Relaxed structures from a DFT study of gaseous Ru(dmbd)(CO)3; name: tricarbonyl(2,3-dimethylbutadiene)ruthenium

They can include metastable forms and fragments. An ion may have rearranged or come apart. Learned potentials proposed many of the starting structures.

The cation of Ru(dmbd)(CO)3 (9 C, 10 H, 3 O and 1 Ru atoms, charge +1, doublet), relaxed in ωB97X-D3(BJ):
23
pbc="F F F"
Ru 0.467 0.929 -0.541
C 0.868 -1.236 -1.056
C -0.254 -1.139 -0.21
C -1.618 -1.578 -0.675
C -0.082 -0.474 1.082
C -1.265 -0.213 1.979
C 1.194 0.027 1.402
H 1.871 -1.407 -0.663
H 0.707 -1.59 -2.078
H -1.886 -2.505 -0.14
H -2.405 -0.841 -0.468
H -1.613 -1.804 -1.75
H -1.011 0.515 2.761
H -2.151 0.14 1.435
H -1.539 -1.158 2.478
H 1.288 0.657 2.29
H 2.107 -0.495 1.109
C -0.159 1.399 -2.338
O -0.488 1.639 -3.393
C 0.168 2.71 0.222
O 0.033 3.73 0.69
C 2.337 1.262 -0.952
O 3.432 1.431 -1.179

The anion of Ru(dmbd)(CO)3 (9 C, 10 H, 3 O and 1 Ru atoms, charge -1, doublet), relaxed in ωB97X-D3(BJ):
23
pbc="F F F"
Ru -0.745 1.402 0.289
C -0.371 -0.157 1.723
C 0.386 -0.421 0.516
C 1.903 -0.31 0.587
C -0.152 -1.358 -0.511
C 0.625 -1.445 -1.808
C -1.262 -2.114 -0.358
H 0.195 0.128 2.618
H -1.256 -0.757 1.959
H 2.37 -1.283 0.845
H 2.189 0.415 1.364
H 2.348 0.038 -0.358
H 1.599 -1.941 -1.651
H 0.07 -2.02 -2.565
H 0.827 -0.44 -2.209
H -1.848 -2.108 0.563
H -1.637 -2.728 -1.184
C -0.708 1.856 -1.563
O -0.652 2.153 -2.685
C -2.343 2.202 0.967
O -3.281 2.719 1.414
C 0.502 2.666 0.858
O 1.24 3.502 1.189
